Relaxed structures from a DFT study of interstitial K in SiO2 (P3221)

They can include metastable forms and reference structures, such as a clean host or a free molecule. Learned potentials proposed many of the starting structures, and made any amorphous part.

A periodic cell (KO96Si48, net moment 1 μB), relaxed in HSE06:
145
Lattice="-12.2981 4.2602 0 -2.4596 -12.7805 0 7.3788 4.2602 10.8321" pbc="T T T"
Si -13.535 -6.252 0.011
Si -10.999 -1.964 0.034
Si -6.085 -1.994 0.005
Si -8.797 1.91 0.033
Si -6.253 -10.616 0.13
O -12.036 -6.009 0.554
O -2.199 -5.987 0.649
O -4.62 -1.801 0.626
O -9.567 -1.701 0.723
O -7.342 2.206 0.7
O -12.063 2.527 0.657
O -4.8 -10.369 0.798
O -9.501 -6.669 0.802
O -7.033 -5.729 0.882
O -2.183 -2.556 1.14
O -2.24 -10.9 1.205
O -4.64 -6.793 1.154
O -12.04 -2.458 1.164
O -7.085 -2.44 1.183
O -9.761 1.374 1.175
O -4.774 1.433 1.195
Si -10.908 -6.495 1.598
Si -1.207 -6.515 1.805
Si -8.539 -2.258 1.835
Si -3.628 -2.285 1.792
Si -6.198 1.834 1.816
Si -11.12 1.949 1.827
Si -3.692 -10.756 1.893
Si -6.035 -6.486 1.898
O -11.373 -7.933 2.169
O -6.664 -7.862 2.435
O -1.723 -7.922 2.393
O -9.013 -3.693 2.377
O -4.126 -3.652 2.478
O 0.514 -3.567 2.541
O -6.676 0.523 2.593
O -1.606 0.62 2.596
O -10.82 -5.471 2.831
O -6.056 3.096 2.811
O -3.562 -1.132 2.908
O 1.512 -1.133 2.862
O -3.625 -9.599 3.02
O -1.186 -5.458 3.025
O -8.499 -1.248 3.094
O -5.835 -5.502 3.154
Si -9.794 4.27 3.401
Si -7.607 -8.565 3.534
Si -9.94 -4.32 3.533
Si -2.598 -8.51 3.617
Si -2.652 -0.032 3.639
Si -4.964 -4.274 3.704
Si -0.28 -4.319 3.71
Si -7.583 -0.103 3.755
O 1.609 1.162 4.073
O -8.586 -7.471 4.203
O -10.894 -3.197 4.169
O -3.608 1.109 4.249
O -5.929 -3.152 4.336
O -3.413 -7.334 4.352
O -8.511 1.047 4.381
O -1.21 -3.255 4.47
O -8.768 3.667 4.478
O -1.611 -9.188 4.694
O 0.781 -4.976 4.722
O -9.026 -4.943 4.702
O -4.22 3.593 4.697
O -1.857 -0.727 4.844
O -3.984 -4.813 4.864
O -6.615 -0.699 4.901
Si 1.335 -6.349 5.344
Si 1.372 2.193 5.287
Si -8.431 2.349 5.331
Si -8.558 -6.339 5.352
Si -3.627 2.261 5.374
Si -3.5 -6.21 5.505
Si -6.07 -2.077 5.524
Si -1.234 -2.04 5.528
O -7.06 -6.183 5.917
O -2.145 2.551 5.94
O -9.504 -1.842 5.98
O 0.248 -1.616 5.981
O -6.959 2.511 5.962
O 2.753 2.461 6.061
O -2.085 -5.935 6.207
O -4.651 -1.841 6.251
O 0.275 1.593 6.31
O 0.348 -6.896 6.491
O 2.813 -2.074 6.508
O -4.574 -6.698 6.615
O -7.093 -2.621 6.638
O -4.55 1.788 6.611
O -7.072 6.048 6.575
O -2.168 -2.519 6.765
Si -1.11 1.975 7.038
Si -6.084 -6.537 7.143
Si 1.322 -2.078 7.1
Si -8.559 -2.276 7.211
Si -6.032 2.032 7.191
Si 3.771 2.022 7.228
Si -0.967 -6.41 7.283
Si -3.623 -2.278 7.404
O 0.948 -3.542 7.553
O -1.749 0.673 7.735
O -6.585 0.669 7.837
O 3.198 -7.864 7.922
O 3.294 0.655 7.917
O -4.084 4.887 7.874
O -1.577 -7.702 8.033
O -6.173 -5.319 8.204
O -4.12 -3.634 8.176
O -0.848 3.09 8.165
O 3.827 -5.339 8.281
O -0.64 -5.237 8.31
O 1.32 -1.015 8.317
O -5.998 3.161 8.343
O 3.797 3.163 8.363
O -3.493 -1.13 8.528
Si 0.523 -4.201 9.042
Si -7.54 0.031 8.969
Si 2.296 0.037 9.021
Si -2.532 0.078 9.008
Si -0.088 4.237 8.979
Si -5.059 4.282 9.01
Si 2.246 -8.487 9.057
Si -5.269 -4.352 9.092
O -0.415 -2.852 9.606
O -1.232 5.184 9.62
O -5.993 5.434 9.634
O 1.315 -7.35 9.698
O 3.854 -3.094 9.654
O -3.467 1.181 9.712
O 1.352 1.171 9.663
O -6.158 -3.221 9.788
K -2.257 -4.36 9.938
O -6.62 -0.648 10.105
O -1.441 -0.447 10.073
O -4.515 -5.238 10.24
O 3.175 -0.631 10.198
O 0.777 3.645 10.198
O 5.62 3.639 10.217
O -4.151 3.657 10.189
O 0.358 -5.009 10.581
Si -0.872 -1.803 10.731
Si 3.731 -2 10.828
Si 6.174 2.258 10.82

A periodic cell (KO96Si48, charge -1), relaxed in HSE06:
145
Lattice="-12.2981 4.2602 0 -2.4596 -12.7805 0 7.3788 4.2602 10.8321" pbc="T T T"
Si -6.048 -10.632 0.038
Si -13.451 -6.209 0.044
Si -8.649 2.08 0.034
Si -1.193 -2.08 0.054
O -11.949 -5.992 0.556
O -4.569 -1.746 0.614
O -4.592 -10.492 0.702
O -2.232 -5.99 0.69
O -7.135 -5.737 0.721
O -9.593 -1.769 0.657
O -12.032 2.423 0.687
O -7.229 2.4 0.736
O -9.484 -6.833 0.816
O -7.048 -2.399 1.015
O -4.717 -6.723 1.093
O -12.073 -2.457 1.111
O -9.643 1.462 1.12
O -2.184 -2.593 1.222
O -4.685 1.949 1.194
O -2.079 -10.928 1.281
Si -10.856 -6.553 1.599
Si -8.478 -2.247 1.719
Si -1.209 -6.516 1.807
Si -6.149 -6.42 1.776
Si -3.639 -2.246 1.832
Si -11.025 1.909 1.832
Si -3.564 -10.822 1.882
Si -6.129 2.025 1.872
O -11.441 -7.899 2.276
O -6.704 -7.832 2.344
O -8.778 -3.688 2.364
O -1.703 -7.907 2.454
O -4.268 -3.538 2.541
O -6.499 0.618 2.546
O 0.685 -3.644 2.561
O -1.497 0.568 2.589
O -10.683 -5.472 2.775
O 1.518 -1.17 2.893
O -8.413 -1.128 2.881
O -3.515 -1.075 2.929
O -3.616 -9.637 2.976
O -5.98 -5.432 3.045
O -1.186 -5.41 2.978
O -6.092 3.186 2.987
Si -9.834 -4.276 3.416
Si -9.857 4.273 3.483
Si -7.552 -8.464 3.559
Si -2.63 -8.537 3.615
Si -7.503 -0.04 3.64
Si -0.272 -4.292 3.68
Si -5.129 -4.242 3.713
Si -2.563 -0.006 3.656
O -10.836 -3.069 3.772
O -8.458 -7.326 4.24
O -8.441 1.129 4.234
O 1.478 1.102 4.181
O -3.488 1.185 4.215
O -3.539 -7.403 4.303
O -1.191 -3.168 4.357
O -6.104 -3.214 4.458
O -8.849 3.694 4.593
O -1.689 -9.224 4.727
O -9.077 -4.832 4.728
O -4.104 3.681 4.673
O 0.647 -5.003 4.788
O -4.098 -4.869 4.79
O -6.651 -0.7 4.824
O -1.75 -0.667 4.871
Si 1.269 -6.456 5.11
Si -8.486 2.312 5.337
Si -3.606 -6.253 5.432
Si -8.534 -6.194 5.383
Si 1.311 2.183 5.37
Si -3.586 2.317 5.36
Si -1.275 -2.06 5.535
Si -6.324 -2.083 5.613
O -9.616 -1.971 5.805
O 0.191 -7.314 5.966
O -7.071 -5.981 6.021
O -7.048 2.49 6.039
O -2.146 2.548 6.044
O -2.147 -6.032 6.073
O 2.734 2.44 6.07
O 0.162 -1.843 6.193
O -4.891 -1.852 6.338
O 2.717 -2.29 6.433
O 0.264 1.662 6.485
O -4.592 1.821 6.512
O -4.624 -6.704 6.604
O -2.377 -2.537 6.595
O -7.06 6.087 6.552
O -7.428 -2.476 6.671
Si -0.998 -6.8 6.913
Si -6.099 -6.467 7.205
Si 1.314 -2.264 7.242
Si -6.032 2.026 7.196
Si -1.16 1.958 7.185
Si 3.778 1.967 7.204
Si -8.985 -2.144 7.337
Si -3.739 -2.231 7.382
O -1.695 -8.026 7.688
O 1.129 -3.725 7.797
O 3.339 0.545 7.804
O -1.73 0.616 7.851
O -6.495 0.661 7.892
O -4.147 4.941 7.87
O 3.11 -7.903 7.988
O -0.352 -5.786 7.954
O -4.094 -3.62 8.155
Si 1.225 -5.274 8.274
O -5.965 3.151 8.349
O -6.082 -5.343 8.359
O 3.929 -5.324 8.428
O 1.447 -1.13 8.373
O 3.802 3.012 8.427
O -1.039 3.05 8.374
O -3.6 -1.065 8.482
Si -0.097 4.223 8.933
Si 2.371 0.01 8.98
Si -7.454 0.062 9.042
Si -5.069 4.293 9.025
Si 2.25 -8.628 9.115
Si -5.184 -4.28 9.146
Si -2.664 0.107 9.077
O -0.916 -2.32 9.247
K -1.79 -4.478 9.467
O -3.642 1.313 9.55
O 3.899 -3.036 9.643
O 1.465 1.217 9.553
O -1.012 5.39 9.588
O -6.058 5.371 9.684
O -6.109 -3.148 9.792
O 1.239 -7.665 9.911
O 1.056 -5.097 9.945
O 0.892 3.706 10.09
O -6.569 -0.561 10.245
O 3.259 -0.549 10.203
O -4.135 3.74 10.219
O -4.321 -5.047 10.294
O 5.692 3.559 10.25
O -1.848 -0.235 10.429
Si -1.095 -1.686 10.639
Si 1.385 2.311 10.73
Si 3.722 -1.959 10.822
Si -3.662 2.314 10.812

A periodic cell (KO96Si48, charge +1), relaxed in HSE06:
145
Lattice="-12.2981 4.2602 0 -2.4596 -12.7805 0 7.3788 4.2602 10.8321" pbc="T T T"
Si -6.012 -10.613 0.006
Si -13.48 -6.293 0.022
Si -3.576 -6.294 0.024
Si -8.238 -6.005 0.043
Si -6.059 -2.058 0.035
Si -10.978 -2.023 0.011
O -11.937 -6.128 0.499
O -7.335 2.414 0.51
O -9.518 -1.764 0.636
O -2.121 -6.041 0.657
O -4.611 -1.808 0.68
O -12.015 2.482 0.654
O -4.654 -10.534 0.841
O -6.931 -5.669 0.881
O -4.799 1.762 0.93
O -9.426 -6.564 1.022
O -2.151 -2.568 1.115
O -4.576 -6.793 1.192
O -11.972 -2.493 1.194
O -7.073 -2.534 1.193
O -9.666 1.471 1.178
O -2.102 -10.912 1.288
Si -6.218 1.981 1.634
Si -10.906 -6.447 1.706
Si -1.139 -6.54 1.832
Si -8.53 -2.256 1.812
Si -3.572 -2.292 1.808
Si -11.054 1.962 1.835
Si -5.97 -6.467 1.92
Si -3.556 -10.81 1.978
O -11.323 -7.892 2.289
O -6.653 -7.848 2.384
O -6.648 0.613 2.354
O -1.666 -7.922 2.465
O -4.065 -3.657 2.504
O -9.077 -3.621 2.461
O 0.631 -3.575 2.563
O -1.438 0.581 2.718
O -6.092 3.157 2.724
O -10.952 -5.346 2.868
O -3.449 -1.135 2.918
O 1.521 -1.102 2.869
O -3.572 -9.597 3.047
O -1.113 -5.452 3.02
O -8.469 -1.148 2.978
O -5.794 -5.5 3.185
Si -7.619 -8.547 3.477
Si -9.82 4.303 3.462
Si -10.018 -4.249 3.603
Si -7.517 0.003 3.57
Si -2.577 -8.489 3.672
Si -4.938 -4.25 3.719
Si -0.239 -4.291 3.699
Si -2.557 -0.053 3.696
O -8.616 -7.452 4.111
O 1.558 1.21 4.068
O -3.542 1.103 4.224
O -8.426 1.162 4.21
O -10.952 -3.147 4.31
O -5.914 -3.111 4.299
O -3.408 -7.302 4.379
O -1.221 -3.224 4.39
O -4.26 3.566 4.64
O -8.885 3.711 4.629
O -9.095 -4.948 4.72
O -6.545 -0.603 4.71
O -1.634 -9.156 4.795
O 0.757 -4.897 4.81
O -3.986 -4.779 4.908
O -1.816 -0.738 4.951
Si -8.597 -6.363 5.3
Si 1.335 2.194 5.323
Si -8.452 2.327 5.32
Si -3.648 2.254 5.348
Si 1.307 -6.263 5.45
Si -6.058 -1.963 5.417
Si -3.536 -6.19 5.542
Si -1.265 -2.119 5.557
O -7.087 -6.247 5.834
O -9.519 -1.754 6.042
O -7.009 2.505 5.999
O -2.19 2.561 5.972
O 2.717 2.425 6.102
O 0.205 -1.862 6.15
O -4.641 -1.703 6.152
O -2.137 -5.92 6.294
O 0.227 1.541 6.301
O 2.791 -2.327 6.457
O -7.088 5.958 6.515
O -4.624 -6.677 6.635
O -7.073 -2.465 6.559
O -4.594 1.748 6.555
O 0.344 -6.711 6.666
O -2.251 -2.653 6.731
Si -1.148 1.941 7.04
Si -6.162 -6.577 7.1
Si -8.528 -2.255 7.208
Si 1.379 -2.22 7.185
Si -6.054 1.983 7.187
Si 3.782 1.954 7.211
Si -3.711 -2.293 7.313
Si -1.056 -6.399 7.386
O -1.786 0.631 7.731
O -9.015 -3.656 7.827
O 1.11 -3.668 7.842
O -6.602 0.607 7.826
O -4.117 4.833 7.828
O 3.31 0.586 7.904
O -4.348 -3.633 7.998
O -1.576 -7.736 8.09
O -6.372 -5.346 8.138
O -0.837 3.03 8.177
O 3.882 3.096 8.34
O 3.838 -5.414 8.383
O 1.409 -1.128 8.366
O -5.995 3.083 8.363
O -0.873 -5.214 8.509
O -3.471 -1.24 8.521
Si 2.363 -8.556 8.985
Si -5.427 -4.383 8.976
Si -7.506 -0.019 9.008
Si -2.557 0.013 8.997
Si 2.358 -0.023 9.049
Si -5.049 4.216 8.996
Si -0.091 4.166 9.013
Si 0.257 -4.182 9.083
O 1.442 -7.413 9.637
O -1.243 5.096 9.646
O -5.967 5.367 9.638
O 3.876 -3.152 9.696
O -3.512 1.085 9.714
O 1.408 1.1 9.695
O -6.212 -3.25 9.788
O -0.482 -2.925 9.809
K -2.677 -3.872 9.927
O -4.594 -5.301 10.042
O -6.551 -0.671 10.137
O -1.448 -0.498 10.064
O 1.136 -4.889 10.206
O 3.265 -0.664 10.213
O -4.118 3.594 10.156
O 0.79 3.57 10.215
O 5.732 3.597 10.157
Si 6.23 2.213 10.803
Si -1.415 6.212 10.768

A periodic cell (KO96Si48, net moment 1 μB), relaxed in HSE06:
145
Lattice="-12.2981 4.2602 0 -2.4596 -12.7805 0 7.3788 4.2602 10.8321" pbc="T T T"
Si -13.505 -6.252 0.005
Si -1.178 -2.05 0.011
Si -8.704 2.045 0.035
Si -6.093 -10.61 0.077
O -12.02 -5.983 0.544
O -4.585 -1.711 0.647
O -4.648 -10.418 0.735
O -2.241 -6.056 0.665
O -9.597 -1.743 0.665
O -12.03 2.436 0.676
O -7.265 2.356 0.712
O -9.528 -6.75 0.831
O -7.141 -5.713 0.787
O -4.734 -6.777 1.08
O -12.065 -2.492 1.102
O -7.062 -2.393 1.08
O -2.145 -10.983 1.225
O -2.177 -2.577 1.159
O -9.666 1.453 1.158
O -4.726 1.807 1.184
Si -10.916 -6.512 1.6
Si -8.513 -2.251 1.746
Si -1.208 -6.558 1.789
Si -6.15 -6.461 1.789
Si -3.622 -2.285 1.805
Si -11.055 1.914 1.846
Si -3.602 -10.848 1.881
Si -6.174 1.961 1.851
O -11.464 -7.89 2.246
O -6.724 -7.874 2.334
O -1.704 -7.957 2.421
O -8.863 -3.697 2.351
O -4.189 -3.657 2.421
O -1.581 0.53 2.537
O -6.57 0.565 2.526
O 0.66 -3.642 2.572
O -10.776 -5.446 2.801
O 1.488 -1.158 2.899
O -6.108 3.133 2.948
O -3.581 -9.708 3.017
O -1.153 -5.469 2.98
O -8.463 -1.179 2.96
O -3.518 -1.186 2.979
O -5.938 -5.493 3.069
Si -9.861 -4.301 3.448
Si -7.572 -8.523 3.542
Si -9.866 4.28 3.464
Si -2.615 -8.565 3.607
Si -5.038 -4.294 3.635
Si -0.259 -4.338 3.691
Si -7.539 -0.062 3.657
Si -2.582 -0.068 3.656
O -10.8 -3.095 3.946
O -8.49 -7.397 4.228
O -3.513 1.105 4.241
O 1.49 1.128 4.161
O -3.55 -7.425 4.253
O -5.954 -3.159 4.31
O -8.454 1.105 4.279
O -1.204 -3.241 4.381
O -4.125 3.613 4.648
O -8.845 3.693 4.559
O -1.653 -9.186 4.743
O -9.03 -4.879 4.703
O 0.695 -5.007 4.811
O -4.048 -4.88 4.766
O -6.633 -0.696 4.83
O -1.721 -0.712 4.849
Si 1.32 -6.427 5.238
Si -8.457 2.336 5.33
Si -8.517 -6.256 5.359
Si -3.589 -6.286 5.389
Si 1.335 2.2 5.357
Si -3.592 2.267 5.359
Si -6.105 -2.069 5.484
Si -1.237 -2.095 5.521
O -7.042 -6.056 5.969
O -2.114 -6.085 5.997
O -9.581 -1.893 5.988
O -7.004 2.519 5.997
O -2.142 2.529 6.011
O 0.228 -1.866 6.117
O 2.76 2.448 6.057
O 0.291 -7.216 6.205
O -4.714 -1.807 6.244
O 2.785 -2.225 6.481
O 0.285 1.666 6.462
O -4.581 1.792 6.538
O -4.588 -6.727 6.58
O -7.149 -2.616 6.58
O -7.037 6.084 6.555
O -2.267 -2.559 6.661
Si -1.024 -6.725 6.985
Si -6.073 -6.518 7.166
Si -8.593 -2.287 7.203
Si 1.355 -2.168 7.219
Si -6.033 2.028 7.186
Si -1.145 1.957 7.15
Si 3.802 2.001 7.201
Si -3.658 -2.237 7.383
O -1.672 -7.941 7.795
O -1.721 0.616 7.815
O -6.562 0.659 7.847
O 1.2 -3.614 7.858
O 3.368 0.611 7.865
O -4.112 4.896 7.851
O 3.2 -7.863 7.965
O -0.557 -5.557 7.995
O -4.112 -3.614 8.13
O -6.088 -5.362 8.292
O 3.831 -5.328 8.255
O 1.4 -1.007 8.317
O -1.011 3.051 8.333
O -5.974 3.142 8.35
O 3.834 3.108 8.372
Si 0.935 -5.046 8.461
O -3.558 -1.08 8.495
Si -7.532 0.035 8.969
Si 2.369 0.053 9.001
Si -0.122 4.222 8.964
Si -5.064 4.289 9.008
Si 2.289 -8.567 9.084
Si -5.204 -4.309 9.103
Si -2.637 0.126 9.058
O -0.831 -2.382 9.326
O -3.62 1.321 9.541
O 3.82 -3.103 9.624
O 1.468 1.239 9.611
O -1.103 5.341 9.599
O -6.027 5.423 9.622
K -1.963 -4.386 9.658
O -6.141 -3.184 9.745
O 1.299 -7.525 9.804
O 0.874 -5.005 10.102
O -6.669 -0.65 10.144
O 0.846 3.712 10.142
O 3.239 -0.602 10.186
O 5.698 3.608 10.232
O -4.166 3.736 10.229
O -4.381 -5.086 10.275
O -1.785 -0.21 10.385
Si -1.07 -1.663 10.668
Si 3.7 -2.01 10.809
Si -3.662 2.316 10.81
Si 1.36 2.328 10.787

A periodic cell (KO96Si48, charge -1), relaxed in HSE06:
145
Lattice="-12.2981 4.2602 0 -2.4596 -12.7805 0 7.3788 4.2602 10.8321" pbc="T T T"
Si -13.535 -6.26 0.025
Si -10.991 -1.968 0.035
Si -8.755 1.925 0.046
Si -6.326 -10.606 0.16
O -12.045 -6.026 0.592
O -4.604 -1.829 0.596
O -2.205 -5.95 0.655
O -9.565 -1.707 0.735
O -7.323 2.183 0.742
O -12.047 2.547 0.659
O -4.833 -10.343 0.781
O -9.505 -6.705 0.794
O -7.053 -5.731 0.914
O -4.632 -6.782 1.132
O -2.164 -2.535 1.144
O -9.757 1.364 1.147
O -2.268 -10.912 1.193
O -12.047 -2.449 1.155
O -7.071 -2.43 1.165
O -4.708 1.297 1.28
Si -10.891 -6.523 1.602
Si -1.214 -6.499 1.799
Si -8.519 -2.264 1.832
Si -3.619 -2.283 1.779
Si -6.13 1.823 1.816
Si -11.105 1.942 1.817
Si -3.73 -10.742 1.863
Si -6.023 -6.487 1.889
O -11.365 -7.947 2.202
O -1.729 -7.91 2.379
O -8.973 -3.708 2.367
O -6.614 -7.86 2.464
O -4.093 -3.657 2.467
O 0.519 -3.577 2.515
O -6.675 0.54 2.623
O -1.637 0.634 2.576
O -10.786 -5.488 2.83
O -6.001 3.073 2.84
O -3.586 -1.132 2.897
O -10.767 3.103 2.87
O -3.631 -9.593 3.003
O -1.185 -5.451 3.026
O -5.801 -5.503 3.146
O -8.478 -1.26 3.093
Si -9.784 4.247 3.426
Si -7.568 -8.57 3.54
Si -9.904 -4.332 3.519
Si -2.596 -8.516 3.601
Si -2.678 -0.022 3.618
Si -4.931 -4.278 3.694
Si -0.264 -4.316 3.704
Si -7.575 -0.107 3.765
O -10.852 -3.197 4.134
O 1.61 1.128 4.106
O -8.554 -7.48 4.216
O -5.891 -3.15 4.32
O -3.621 1.114 4.256
O -3.396 -7.343 4.356
O -8.524 1.017 4.409
O -1.172 -3.241 4.467
O -8.761 3.64 4.502
O -1.597 -9.209 4.658
O 0.805 -4.99 4.691
O -8.997 -4.949 4.698
O -4.179 3.612 4.719
O -1.878 -0.725 4.812
O -3.953 -4.815 4.856
O -6.62 -0.716 4.918
Si 1.348 -6.363 5.323
Si 1.388 2.194 5.293
Si -8.534 -6.341 5.357
Si -8.445 2.317 5.36
Si -3.604 2.267 5.378
Si -3.469 -6.212 5.504
Si -6.071 -2.099 5.524
Si -1.216 -2.011 5.512
O -7.043 -6.169 5.938
O 0.255 -1.513 5.929
O -2.115 2.528 5.938
O -9.503 -1.843 5.979
O -6.968 2.477 5.989
O 2.779 2.475 6.045
O -2.058 -5.938 6.204
O -4.667 -1.851 6.274
O 0.346 -6.954 6.425
O 0.308 1.632 6.354
O 2.79 -2.099 6.525
O -4.553 -6.695 6.609
O -7.11 -2.689 6.599
O -4.525 1.815 6.623
O -7.056 6.051 6.576
O -2.162 -2.488 6.74
Si 1.27 -2.078 7.074
Si -1.098 1.972 7.063
Si -6.056 -6.529 7.153
Si -8.552 -2.28 7.205
Si -6.008 2.036 7.204
Si 3.784 2.03 7.225
Si -0.932 -6.444 7.274
O 0.763 -3.51 7.442
Si -3.607 -2.274 7.406
O -1.726 0.66 7.748
O -1.577 -7.775 7.949
O 3.175 -7.835 7.948
O -6.498 0.664 7.87
O 3.293 0.659 7.896
O -4.059 4.895 7.881
O -6.127 -5.324 8.229
O 3.922 -5.331 8.238
O -4.09 -3.634 8.177
O -0.893 3.084 8.205
O -0.563 -5.335 8.323
O 1.306 -1.007 8.291
O -5.987 3.185 8.338
O 3.81 3.16 8.367
O -3.486 -1.126 8.53
Si 0.715 -4.259 9.035
Si -7.493 0.035 8.973
Si 2.286 0.034 8.993
Si -2.511 0.064 9.026
Si -0.078 4.241 8.962
Si -5.039 4.292 9.013
Si 2.223 -8.467 9.081
Si -5.225 -4.345 9.111
O 3.929 -3.059 9.63
O -0.38 -2.867 9.612
O 1.348 1.178 9.635
O -1.185 5.232 9.604
O -5.968 5.445 9.642
O 1.265 -7.383 9.743
O -3.45 1.178 9.716
O -6.133 -3.217 9.788
K -2.163 -4.425 9.875
O -6.604 -0.646 10.132
O -1.441 -0.465 10.101
O 3.169 -0.623 10.174
O -4.134 3.655 10.185
O 0.791 3.652 10.182
O 5.633 3.65 10.212
O -4.473 -5.21 10.273
Si -0.858 -1.848 10.722
O 0.09 -5.117 10.787
Si 3.737 -1.987 10.808
Si 1.304 2.268 10.813
Si 6.19 2.278 10.82
